Relaxed structures from a DFT study of Ge on Si's site at the quadruple Shockley stacking fault (4,4) on (0001) in SiC (P63mc); 4H polytype

They can include metastable forms, forms that only their symmetry keeps from distorting, and reference structures, such as a clean host or a free molecule. Many lattices were held, and may come from another functional. Learned potentials proposed many of the starting structures, and made any amorphous part.

A periodic cell with the fault and a point defect at one site (144 C, 1 Ge and 143 Si atoms), relaxed in r2SCAN:
288
Lattice="9.2277 -5.3276 0 0 10.6552 0 0 0 30.1986" pbc="T T T"
Si 4.615 -2.664 0.009
Si 7.69 -2.664 0.009
Si 0.001 -0.001 0.009
Si 3.077 -0.001 0.009
Si 6.153 -0.001 0.01
Si 1.539 2.663 0.009
Si 4.615 2.663 0.009
Si 7.69 2.663 0.009
Si 0.001 5.327 0.009
Si 3.077 5.327 0.01
Si 6.152 5.327 0.009
Si 1.539 7.991 0.009
C 4.615 -2.664 1.901
C 7.691 -2.664 1.901
C 0.001 -0.001 1.901
C 3.077 -0.001 1.901
C 6.153 -0.001 1.902
C 1.539 2.663 1.901
C 4.615 2.663 1.901
C 7.691 2.663 1.901
C 0.001 5.327 1.901
C 3.077 5.327 1.902
C 6.153 5.327 1.901
C 1.539 7.991 1.901
Si 6.153 -3.552 2.526
Si 1.539 -0.888 2.526
Si 4.615 -0.888 2.526
Si 7.691 -0.888 2.526
Si 0.001 1.775 2.526
Si 3.077 1.775 2.526
Si 6.153 1.775 2.526
Si 1.539 4.439 2.526
Si 4.615 4.439 2.526
Si 7.691 4.439 2.526
Si 0.001 7.103 2.526
Si 3.077 7.103 2.526
C 6.153 -3.552 4.411
C 1.539 -0.888 4.411
C 4.615 -0.888 4.412
C 7.691 -0.889 4.411
C 0.001 1.775 4.411
C 3.077 1.775 4.411
C 6.153 1.775 4.411
C 1.539 4.439 4.411
C 4.615 4.439 4.411
C 7.691 4.439 4.411
C 0.001 7.103 4.411
C 3.077 7.103 4.411
Si 7.691 -4.44 5.043
Si 3.077 -1.776 5.043
Si 6.153 -1.776 5.043
Si 1.539 0.887 5.043
Si 4.615 0.887 5.043
Si 7.691 0.887 5.043
Si 0.001 3.551 5.043
Si 3.077 3.551 5.043
Si 6.153 3.551 5.043
Si 1.539 6.215 5.043
Si 4.615 6.215 5.043
Si 0.001 8.879 5.043
C 7.69 -4.44 6.935
C 3.076 -1.776 6.935
C 6.152 -1.776 6.935
C 1.538 0.888 6.935
C 4.614 0.888 6.935
C 7.69 0.887 6.935
C 0 3.551 6.935
C 3.076 3.551 6.935
C 6.152 3.551 6.935
C 1.538 6.215 6.935
C 4.614 6.215 6.935
C 0 8.879 6.935
Si 6.152 -3.552 7.559
Si 1.538 -0.888 7.56
Si 4.614 -0.888 7.559
Si 7.69 -0.889 7.559
Si 0 1.775 7.56
Si 3.076 1.775 7.559
Si 6.152 1.776 7.559
Si 1.538 4.439 7.559
Si 4.614 4.439 7.559
Si 7.69 4.439 7.56
Si 0 7.103 7.559
Si 3.076 7.103 7.559
C 6.152 -3.552 9.446
C 1.538 -0.888 9.446
C 4.614 -0.888 9.446
C 7.69 -0.888 9.446
C 0 1.775 9.446
C 3.076 1.776 9.446
C 6.152 1.776 9.446
C 1.538 4.439 9.446
C 4.614 4.44 9.446
C 7.69 4.439 9.446
C 0 7.103 9.446
C 3.076 7.103 9.446
Si 4.614 -2.664 10.073
Si 7.69 -2.664 10.073
Si 0 0 10.073
Si 3.076 0 10.073
Si 6.152 0 10.072
Si 1.538 2.663 10.073
Si 4.614 2.664 10.072
Si 7.69 2.663 10.073
Si 0 5.327 10.073
Si 3.076 5.327 10.072
Si 6.152 5.327 10.073
Si 1.538 7.991 10.073
C 4.614 -2.664 11.96
C 7.69 -2.664 11.96
C 0 -0.001 11.96
C 3.076 0 11.96
C 6.152 0 11.958
C 1.538 2.663 11.96
C 4.614 2.664 11.959
C 7.69 2.663 11.96
C 0 5.327 11.96
C 3.076 5.327 11.958
C 6.152 5.327 11.96
C 1.538 7.991 11.96
Si 7.69 -4.44 12.586
Si 3.076 -1.776 12.586
Si 6.152 -1.776 12.585
Si 1.538 0.888 12.586
Si 4.615 0.888 12.585
Si 7.689 0.887 12.585
Si 0 3.551 12.586
Si 3.076 3.552 12.585
Si 6.152 3.551 12.586
Si 1.538 6.215 12.585
Si 4.613 6.215 12.585
Si 0 8.879 12.586
C 7.689 -4.44 14.473
C 3.076 -1.776 14.473
C 6.151 -1.775 14.471
C 1.539 0.888 14.473
C 4.615 0.887 14.471
C 7.689 0.886 14.471
C 0 3.551 14.473
C 3.077 3.552 14.471
C 6.152 3.551 14.473
C 1.539 6.214 14.471
C 4.613 6.215 14.471
C 0 8.878 14.473
Si 6.149 -3.55 15.1
Si 1.538 -0.889 15.104
Si 4.614 -0.888 15.104
Si 7.689 -0.889 15.103
Si 0 1.775 15.104
Si 3.079 1.777 15.1
Si 6.153 1.775 15.104
Si 1.538 4.438 15.104
Si 4.614 4.44 15.104
Si 7.69 4.439 15.104
Si 0 7.099 15.1
Si 3.075 7.103 15.104
C 6.145 -3.549 16.989
C 1.537 -0.888 16.998
C 4.613 -0.887 16.996
C 7.689 -0.891 16.996
C 0 1.774 16.998
C 3.083 1.779 16.989
C 6.154 1.775 16.997
C 1.539 4.437 16.997
C 4.615 4.441 16.997
C 7.691 4.439 16.998
C 0 7.095 16.989
C 3.074 7.103 16.996
Si 7.68 -4.435 17.612
Si 3.075 -1.776 17.622
Si 6.149 -1.775 17.621
Si 1.548 0.893 17.612
Si 4.617 0.889 17.621
Si 7.69 0.884 17.622
Si 0 3.55 17.622
Si 3.079 3.552 17.621
Si 6.153 3.552 17.623
Si 1.538 6.212 17.621
Si 4.612 6.216 17.621
Si 0 8.867 17.612
C 7.634 -4.408 19.487
C 3.074 -1.776 19.511
C 6.145 -1.77 19.509
C 1.595 0.92 19.487
C 4.623 0.89 19.51
C 7.688 0.878 19.51
C 0 3.549 19.511
C 3.083 3.557 19.51
C 6.154 3.552 19.511
C 1.54 6.205 19.51
C 4.605 6.218 19.51
C 0 8.813 19.487
Si 4.612 -2.663 20.138
Si 7.68 -2.653 20.137
Ge 0 -0.001 20.139
Si 3.091 0.002 20.137
Si 6.152 -0.001 20.138
Si 7.685 2.649 20.137
Si 1.548 2.674 20.137
Si 4.617 2.664 20.138
Si 0 5.324 20.138
Si 3.076 5.327 20.138
Si 6.138 5.33 20.137
Si 1.543 7.977 20.137
C 4.614 -2.665 22.026
C 7.691 -2.665 22.026
C 3.076 -0.001 22.027
C 6.152 -0.001 22.027
C 1.538 2.663 22.027
C 4.614 2.663 22.027
C 7.69 2.663 22.027
C 0 5.327 22.026
C 3.076 5.327 22.027
C 6.153 5.327 22.027
C 1.539 7.991 22.026
C 0.001 -0.001 22.098
Si 6.152 -3.553 22.654
Si 1.544 -0.892 22.668
Si 4.615 -0.889 22.654
Si 7.69 -0.888 22.654
Si 0 1.782 22.668
Si 3.076 1.775 22.654
Si 6.152 1.775 22.654
Si 1.538 4.439 22.654
Si 4.614 4.439 22.654
Si 7.684 4.435 22.668
Si 0 7.103 22.654
Si 3.077 7.102 22.654
C 6.153 -3.553 24.541
C 4.615 -0.889 24.541
C 7.69 -0.888 24.541
C 3.076 1.775 24.541
C 6.152 1.775 24.541
C 1.538 4.439 24.541
C 4.614 4.438 24.541
C 0 7.103 24.541
C 3.077 7.103 24.541
C 1.543 -0.891 24.551
C 0.001 1.78 24.551
C 7.686 4.436 24.551
Si 7.69 -4.44 25.176
Si 3.079 -1.778 25.177
Si 6.153 -1.777 25.173
Si 1.539 0.887 25.176
Si 4.614 0.887 25.173
Si 7.69 0.887 25.173
Si 6.15 3.549 25.177
Si 0.001 3.554 25.177
Si 3.076 3.551 25.173
Si 1.539 6.215 25.173
Si 4.615 6.214 25.173
Si 0.001 8.878 25.176
C 7.69 -4.44 27.068
C 3.078 -1.778 27.068
C 6.153 -1.777 27.065
C 1.539 0.887 27.068
C 4.614 0.887 27.065
C 7.69 0.888 27.065
C 0.001 3.553 27.068
C 3.076 3.551 27.065
C 6.151 3.55 27.068
C 1.539 6.215 27.065
C 4.615 6.214 27.066
C 0.001 8.878 27.068
Si 6.152 -3.552 27.691
Si 1.539 -0.889 27.691
Si 4.615 -0.889 27.691
Si 7.69 -0.888 27.691
Si 0.001 1.776 27.691
Si 3.077 1.775 27.691
Si 6.152 1.775 27.691
Si 1.539 4.44 27.691
Si 4.614 4.439 27.691
Si 7.69 4.439 27.691
Si 0.001 7.102 27.69
Si 3.077 7.102 27.691
C 6.152 -3.552 29.576
C 1.539 -0.889 29.577
C 4.615 -0.888 29.577
C 7.69 -0.888 29.577
C 0.001 1.775 29.577
C 3.077 1.775 29.576
C 6.153 1.775 29.577
C 1.539 4.439 29.577
C 4.614 4.439 29.577
C 7.69 4.439 29.577
C 0.001 7.103 29.576
C 3.077 7.102 29.577

A periodic cell with the fault and a point defect at one site (144 C, 1 Ge and 143 Si atoms), relaxed in r2SCAN:
288
Lattice="9.2277 -5.3276 0 0 10.6552 0 0 0 30.1986" pbc="T T T"
Si 7.687 -2.664 0.005
Si 0 0 0.004
Si 6.15 0 0.004
Si 9.226 0.001 0.005
Si 7.691 2.664 0.005
Si 3.075 5.327 0.004
Si 6.152 5.329 0.005
Si 1.536 7.989 0.005
Si 4.614 7.989 0.005
C 7.68 -2.662 1.898
C 3.075 -0.065 1.877
C 0.001 0.001 1.898
C 6.149 0.001 1.898
C 9.22 0.006 1.898
C 1.482 2.695 1.877
C 4.668 2.695 1.878
C 7.698 2.666 1.899
C 3.075 5.325 1.898
C 6.157 5.334 1.899
C 1.534 7.982 1.898
C 4.615 7.982 1.898
Si 9.212 -3.55 2.523
Si 4.618 -0.902 2.523
Si 7.687 -0.887 2.523
Ge 3.074 1.775 2.531
Si 6.165 1.778 2.523
Si 9.227 1.775 2.524
Si 7.691 4.44 2.524
Si 1.528 4.45 2.523
Si 4.622 4.45 2.523
Si 3.075 7.101 2.523
Si 6.151 7.103 2.524
Si 1.532 9.753 2.523
C 6.151 -3.552 4.411
C 1.537 -0.888 4.412
C 4.613 -0.888 4.412
C 7.689 -0.888 4.411
C 0 1.775 4.412
C 6.151 1.775 4.412
C 1.538 4.439 4.412
C 4.613 4.439 4.412
C 7.689 4.44 4.411
C -0.001 7.103 4.412
C 3.075 7.103 4.411
C 3.075 1.775 4.485
Si 7.688 -4.44 5.044
Si 3.075 -1.776 5.044
Si 6.152 -1.777 5.044
Si 7.69 0.888 5.044
Si -0.001 3.552 5.045
Si 6.151 3.551 5.044
Si 1.537 6.216 5.044
Si 4.613 6.216 5.044
Si -0.001 8.879 5.044
Si 1.531 0.884 5.06
Si 4.62 0.884 5.06
Si 3.075 3.559 5.06
C 7.689 -4.44 6.937
C 3.076 -1.775 6.938
C 6.152 -1.777 6.937
C 1.533 0.885 6.948
C 4.618 0.885 6.948
C 7.69 0.888 6.937
C 0 3.551 6.938
C 3.075 3.557 6.948
C 6.151 3.551 6.938
C 1.537 6.216 6.937
C 4.614 6.216 6.937
C -0.001 8.879 6.937
Si 6.151 -3.552 7.563
Si 9.225 -3.552 7.567
Si 4.615 -0.89 7.566
Si 7.69 -0.888 7.563
Si 3.076 1.776 7.565
Si 6.154 1.776 7.567
Si 1.537 4.441 7.567
Si 4.615 4.441 7.567
Si 7.689 4.439 7.562
Si 0 7.103 7.562
Si 3.075 7.104 7.563
Si 1.537 9.765 7.567
C 6.152 -3.552 9.45
C 7.69 -0.888 9.45
C 7.69 4.44 9.45
C 0 7.104 9.449
C 3.076 7.103 9.45
C 9.226 -3.551 9.452
C 4.614 -0.889 9.452
C 3.076 1.776 9.452
C 6.153 1.776 9.452
C 1.537 4.44 9.452
C 4.615 4.44 9.452
C 1.538 9.766 9.452
Si 7.689 -2.663 10.078
Si 0 0 10.077
Si 3.076 -0.001 10.078
Si 6.152 0 10.077
Si 1.537 2.664 10.078
Si 4.614 2.664 10.078
Si 7.69 2.664 10.078
Si -0.001 5.328 10.078
Si 3.076 5.328 10.078
Si 6.153 5.328 10.078
Si 1.538 7.99 10.078
Si 4.614 7.99 10.078
C 4.614 -2.664 11.965
C 7.69 -2.663 11.965
C 0.001 0 11.964
C 3.076 0 11.964
C 6.152 0 11.964
C 1.538 2.664 11.965
C 4.615 2.664 11.965
C 7.691 2.664 11.964
C 0 5.328 11.965
C 3.076 5.328 11.965
C 6.153 5.328 11.964
C 1.538 7.991 11.965
Si 7.69 -4.439 12.591
Si 3.076 -1.776 12.59
Si 6.152 -1.776 12.591
Si 1.539 0.888 12.59
Si 4.614 0.888 12.59
Si 7.69 0.888 12.591
Si 0 3.552 12.59
Si 3.076 3.552 12.591
Si 6.153 3.552 12.59
Si 1.538 6.215 12.591
Si 4.615 6.216 12.591
Si 0.001 8.88 12.591
C 7.691 -4.439 14.477
C 3.077 -1.776 14.477
C 6.153 -1.776 14.477
C 1.539 0.888 14.477
C 4.615 0.888 14.477
C 7.691 0.888 14.477
C 0.001 3.552 14.477
C 3.077 3.552 14.477
C 6.153 3.552 14.477
C 1.539 6.216 14.477
C 4.615 6.216 14.477
C 0.001 8.88 14.477
Si 6.153 -3.552 15.108
Si 1.539 -0.888 15.108
Si 4.615 -0.888 15.108
Si 7.69 -0.888 15.108
Si 0.001 1.776 15.108
Si 3.077 1.776 15.108
Si 6.153 1.776 15.108
Si 1.539 4.44 15.108
Si 4.615 4.44 15.108
Si 7.691 4.44 15.108
Si 0.001 7.104 15.108
Si 3.077 7.104 15.108
C 6.153 -3.552 17
C 1.539 -0.888 17
C 4.615 -0.888 17
C 7.691 -0.888 17
C 0.001 1.776 17
C 3.077 1.776 17
C 6.153 1.776 17
C 1.539 4.44 17
C 4.615 4.44 17
C 7.691 4.44 17
C 0.001 7.103 17
C 3.077 7.103 17
Si 7.691 -4.44 17.624
Si 3.077 -1.776 17.624
Si 6.153 -1.776 17.624
Si 1.539 0.888 17.624
Si 4.615 0.888 17.624
Si 7.691 0.888 17.625
Si 0.001 3.552 17.624
Si 3.077 3.552 17.624
Si 6.153 3.552 17.624
Si 1.539 6.216 17.624
Si 4.615 6.215 17.625
Si 0.001 8.879 17.624
C 7.69 -4.44 19.511
C 3.077 -1.776 19.511
C 6.153 -1.776 19.511
C 1.539 0.888 19.511
C 4.614 0.888 19.511
C 7.691 0.888 19.511
C 0.001 3.551 19.511
C 3.076 3.551 19.511
C 6.152 3.551 19.51
C 1.539 6.215 19.511
C 4.614 6.216 19.511
C 0.001 8.879 19.511
Si 4.615 -2.664 20.138
Si 7.691 -2.664 20.138
Si 0.001 0 20.137
Si 3.077 0 20.138
Si 6.152 0 20.137
Si 1.539 2.663 20.138
Si 4.614 2.664 20.138
Si 7.69 2.664 20.137
Si 0.001 5.327 20.137
Si 3.077 5.327 20.137
Si 6.152 5.327 20.137
Si 1.539 7.991 20.137
C 4.614 -2.664 22.024
C 7.69 -2.664 22.024
C 0 -0.001 22.024
C 3.076 -0.001 22.025
C 6.152 0 22.024
C 1.538 2.663 22.025
C 4.614 2.663 22.025
C 7.69 2.663 22.024
C 0.001 5.327 22.024
C 3.076 5.327 22.024
C 6.152 5.327 22.024
C 1.538 7.991 22.024
Si 3.076 7.103 22.65
Si 6.152 -3.552 22.65
Si 1.538 -0.888 22.651
Si 4.614 -0.888 22.651
Si 7.69 -0.888 22.65
Si 0 1.775 22.651
Si 3.076 1.775 22.651
Si 6.152 1.775 22.65
Si 1.538 4.439 22.651
Si 4.614 4.439 22.651
Si 7.689 4.439 22.65
Si 0 7.103 22.65
C 6.152 -3.552 24.536
C 1.537 -0.888 24.537
C 4.614 -0.888 24.537
C 7.69 -0.888 24.536
C 0 1.775 24.537
C 3.075 1.775 24.537
C 6.151 1.775 24.537
C 1.538 4.44 24.537
C 4.613 4.439 24.537
C 7.689 4.439 24.536
C 0 7.103 24.536
C 3.076 7.103 24.536
Si 3.076 -1.776 25.168
Si 6.152 -1.776 25.167
Si 1.538 0.887 25.169
Si 4.613 0.888 25.169
Si 7.69 0.887 25.167
Si 0 3.551 25.168
Si 3.076 3.551 25.169
Si 6.151 3.551 25.168
Si 9.227 3.551 25.167
Si 1.538 6.216 25.168
Si 4.614 6.216 25.167
Si 7.689 6.215 25.167
C 3.075 -1.776 27.06
C 6.152 -1.777 27.059
C 1.537 0.887 27.062
C 4.613 0.888 27.062
C 7.69 0.887 27.059
C 0 3.551 27.06
C 3.075 3.551 27.062
C 6.151 3.551 27.06
C 9.226 3.551 27.059
C 1.538 6.216 27.059
C 4.613 6.216 27.059
C 7.688 6.214 27.059
Si 6.151 -3.552 27.684
Si 9.225 -3.553 27.683
Si 4.615 -0.89 27.683
Si 7.69 -0.889 27.685
Si 3.075 1.775 27.689
Si 6.153 1.774 27.683
Si 1.537 4.441 27.683
Si 4.613 4.441 27.683
Si 7.689 4.439 27.685
Si -0.001 7.103 27.684
Si 3.075 7.104 27.685
Si 1.536 9.765 27.683
C 6.151 -3.552 29.57
C 9.223 -3.553 29.567
C 4.616 -0.891 29.567
C 7.689 -0.888 29.572
C 3.075 1.776 29.582
C 6.155 1.774 29.567
C 9.227 1.776 29.57
C 1.536 4.443 29.567
C 4.614 4.443 29.567
C 7.689 4.439 29.572
C 3.075 7.103 29.572
C 1.534 9.764 29.567
Si 3.075 -0.012 30.195
Si 1.527 2.669 30.195
Si 4.623 2.669 30.195

A periodic cell with the fault and a point defect at one site (144 C, 1 Ge and 143 Si atoms), relaxed in r2SCAN:
288
Lattice="9.2277 -5.3276 0 0 10.6552 0 0 0 30.1986" pbc="T T T"
Si 4.617 -2.665 0.007
Si 7.686 -2.649 0.006
Ge 0.001 0 0.009
Si 3.091 -0.004 0.006
Si 6.152 0 0.006
Si 1.542 2.679 0.005
Si 4.612 2.662 0.007
Si 7.68 2.654 0.006
Si 0 5.331 0.007
Si 3.076 5.328 0.006
Si 6.138 5.324 0.005
Si 1.549 7.981 0.005
C 4.615 -2.664 1.9
C 7.691 -2.663 1.9
C 3.076 -0.001 1.9
C 6.152 0 1.9
C 1.537 2.665 1.9
C 4.614 2.664 1.9
C 7.69 2.665 1.9
C 0 5.329 1.9
C 3.076 5.328 1.9
C 6.152 5.327 1.9
C 1.539 7.993 1.9
C 0.001 0 1.971
Si 6.153 -3.552 2.525
Si 1.545 -0.891 2.541
Si 4.615 -0.888 2.526
Si 7.691 -0.887 2.526
Si 0.001 1.784 2.541
Si 3.076 1.776 2.525
Si 6.151 1.776 2.526
Si 1.538 4.441 2.526
Si 4.614 4.439 2.526
Si 7.684 4.436 2.541
Si 0.001 7.105 2.525
Si 3.077 7.104 2.526
C 6.153 -3.552 4.413
C 1.543 -0.89 4.423
C 4.615 -0.888 4.413
C 7.691 -0.887 4.413
C 0 1.782 4.424
C 3.076 1.776 4.412
C 6.151 1.776 4.413
C 1.538 4.441 4.413
C 4.614 4.44 4.413
C 7.686 4.438 4.423
C 0.001 7.105 4.412
C 3.077 7.104 4.413
Si 7.69 -4.439 5.049
Si 3.079 -1.777 5.05
Si 6.153 -1.775 5.045
Si 1.539 0.889 5.049
Si 4.614 0.888 5.045
Si 7.69 0.889 5.044
Si 0.001 3.556 5.05
Si 3.076 3.552 5.045
Si 6.149 3.551 5.05
Si 1.539 6.217 5.044
Si 4.615 6.216 5.045
Si 0.001 8.879 5.049
C 7.69 -4.439 6.94
C 3.078 -1.776 6.94
C 6.153 -1.775 6.937
C 1.539 0.889 6.94
C 4.614 0.888 6.937
C 7.69 0.889 6.937
C 0.001 3.554 6.941
C 3.076 3.552 6.937
C 6.151 3.551 6.941
C 1.539 6.217 6.937
C 4.614 6.216 6.937
C 0 8.88 6.94
Si 6.152 -3.551 7.563
Si 1.539 -0.888 7.564
Si 4.615 -0.887 7.564
Si 7.69 -0.887 7.564
Si 0 1.777 7.564
Si 3.077 1.777 7.563
Si 6.152 1.776 7.564
Si 1.539 4.441 7.563
Si 4.614 4.44 7.564
Si 7.69 4.44 7.564
Si 0 7.104 7.563
Si 3.077 7.104 7.564
C 6.152 -3.551 9.45
C 1.538 -0.887 9.45
C 7.69 -0.887 9.45
C 3.076 1.777 9.45
C 1.539 4.441 9.45
C 4.614 4.441 9.45
C 0 7.104 9.45
C 4.614 -0.887 9.45
C 0 1.777 9.45
C 6.152 1.776 9.45
C 7.69 4.44 9.45
C 3.076 7.104 9.45
Si 4.614 -2.663 10.077
Si 7.69 -2.663 10.077
Si 0 0.001 10.077
Si 3.076 0.001 10.077
Si 6.152 0.001 10.077
Si 1.538 2.665 10.077
Si 4.614 2.665 10.077
Si 7.69 2.664 10.077
Si 0 5.328 10.077
Si 3.076 5.328 10.077
Si 6.152 5.328 10.077
Si 1.538 7.992 10.077
C 4.614 -2.663 11.964
C 7.69 -2.663 11.964
C 0 0.001 11.964
C 3.076 0.001 11.963
C 6.152 0.001 11.964
C 1.538 2.664 11.963
C 4.614 2.665 11.964
C 7.69 2.664 11.963
C 0 5.328 11.964
C 3.076 5.328 11.964
C 6.152 5.328 11.964
C 1.538 7.992 11.963
Si 7.69 -4.439 12.59
Si 3.076 -1.775 12.59
Si 6.152 -1.775 12.59
Si 1.538 0.889 12.59
Si 4.614 0.889 12.59
Si 7.69 0.889 12.59
Si 0 3.552 12.59
Si 3.076 3.552 12.59
Si 6.152 3.552 12.59
Si 1.538 6.216 12.59
Si 4.614 6.216 12.59
Si 0 8.88 12.59
C 7.69 -4.439 14.476
C 3.076 -1.775 14.476
C 6.152 -1.775 14.476
C 1.538 0.889 14.476
C 4.614 0.889 14.476
C 7.69 0.889 14.476
C 0 3.552 14.476
C 3.076 3.552 14.476
C 6.152 3.552 14.476
C 1.538 6.216 14.476
C 4.614 6.216 14.476
C 0 8.88 14.476
Si 6.152 -3.551 15.107
Si 1.538 -0.887 15.107
Si 4.614 -0.887 15.107
Si 7.69 -0.887 15.107
Si 0 1.777 15.107
Si 3.076 1.776 15.107
Si 6.152 1.776 15.107
Si 1.538 4.44 15.107
Si 4.614 4.44 15.107
Si 7.69 4.44 15.107
Si 0 7.104 15.107
Si 3.076 7.104 15.107
C 6.152 -3.551 16.999
C 1.538 -0.887 16.999
C 4.614 -0.888 16.999
C 7.69 -0.887 16.999
C 0 1.776 16.999
C 3.076 1.776 16.999
C 6.152 1.776 16.999
C 1.538 4.44 16.999
C 4.614 4.44 16.999
C 7.69 4.44 16.999
C 0 7.104 16.999
C 3.076 7.104 16.999
Si 7.69 -4.439 17.624
Si 3.076 -1.775 17.624
Si 6.152 -1.776 17.624
Si 1.538 0.888 17.624
Si 4.614 0.888 17.624
Si 7.69 0.889 17.624
Si 0 3.552 17.624
Si 3.076 3.552 17.624
Si 6.152 3.552 17.624
Si 1.538 6.216 17.623
Si 4.614 6.216 17.624
Si 0 8.88 17.624
C 7.69 -4.439 19.51
C 3.076 -1.776 19.51
C 6.152 -1.776 19.51
C 1.538 0.888 19.51
C 4.614 0.888 19.51
C 7.69 0.888 19.51
C 0.001 3.552 19.51
C 3.077 3.552 19.51
C 6.152 3.552 19.51
C 1.539 6.216 19.51
C 4.615 6.216 19.51
C 0.001 8.88 19.51
Si 4.614 -2.664 20.137
Si 7.69 -2.663 20.137
Si 0.001 0 20.137
Si 3.076 0 20.137
Si 6.152 0 20.136
Si 1.539 2.664 20.137
Si 4.614 2.664 20.137
Si 7.691 2.664 20.137
Si 0.001 5.328 20.137
Si 3.077 5.328 20.136
Si 6.153 5.328 20.137
Si 1.539 7.992 20.137
C 4.615 -2.664 22.024
C 7.69 -2.663 22.024
C 0.001 0.001 22.024
C 3.077 0 22.024
C 6.152 0 22.022
C 1.539 2.664 22.024
C 4.614 2.664 22.024
C 7.69 2.664 22.024
C 0.001 5.328 22.024
C 3.077 5.328 22.022
C 6.153 5.328 22.024
C 1.539 7.992 22.024
Si 4.615 -0.888 22.649
Si 7.69 -0.887 22.649
Si 6.152 1.775 22.649
Si 1.539 4.441 22.649
Si 4.614 4.44 22.649
Si 3.077 7.103 22.649
Si 6.153 -3.552 22.65
Si 1.539 -0.887 22.65
Si 0.001 1.776 22.65
Si 3.077 1.776 22.65
Si 7.69 4.44 22.65
Si 0.001 7.104 22.65
C 6.153 -3.552 24.537
C 1.539 -0.888 24.537
C 4.616 -0.888 24.535
C 7.69 -0.886 24.535
C 0.001 1.777 24.537
C 3.076 1.776 24.537
C 6.152 1.775 24.535
C 1.539 4.441 24.535
C 4.613 4.44 24.535
C 7.69 4.439 24.537
C 0.001 7.104 24.537
C 3.077 7.103 24.535
Si 7.69 -4.439 25.168
Si 3.08 -1.777 25.164
Si 6.153 -1.776 25.168
Si 1.539 0.888 25.168
Si 4.614 0.887 25.168
Si 7.69 0.889 25.168
Si 0.001 3.556 25.164
Si 3.076 3.552 25.168
Si 6.149 3.55 25.164
Si 1.539 6.217 25.168
Si 4.615 6.215 25.168
Si 0.001 8.88 25.168
C 7.691 -4.44 27.061
C 3.083 -1.779 27.053
C 6.155 -1.776 27.061
C 1.538 0.888 27.061
C 4.613 0.887 27.061
C 7.69 0.89 27.06
C 6.146 3.548 27.053
C 0 3.56 27.053
C 3.074 3.552 27.061
C 1.539 6.218 27.06
C 4.616 6.214 27.061
C 0.001 8.88 27.061
Si 6.153 -3.552 27.687
Si 1.548 -0.893 27.675
Si 4.617 -0.889 27.685
Si 7.69 -0.885 27.685
Si 0.001 1.787 27.675
Si 3.075 1.776 27.687
Si 6.15 1.775 27.685
Si 1.538 4.443 27.685
Si 4.612 4.438 27.685
Si 7.681 4.435 27.675
Si 0.001 7.105 27.687
Si 3.079 7.103 27.685
C 1.595 -0.92 29.55
C 0.001 1.842 29.55
C 7.634 4.407 29.55
C 6.155 -3.553 29.574
C 4.624 -0.891 29.572
C 7.689 -0.878 29.572
C 3.074 1.775 29.574
C 6.145 1.77 29.572
C 1.54 4.45 29.572
C 4.605 4.437 29.572
C 0 7.107 29.574
C 3.084 7.098 29.572
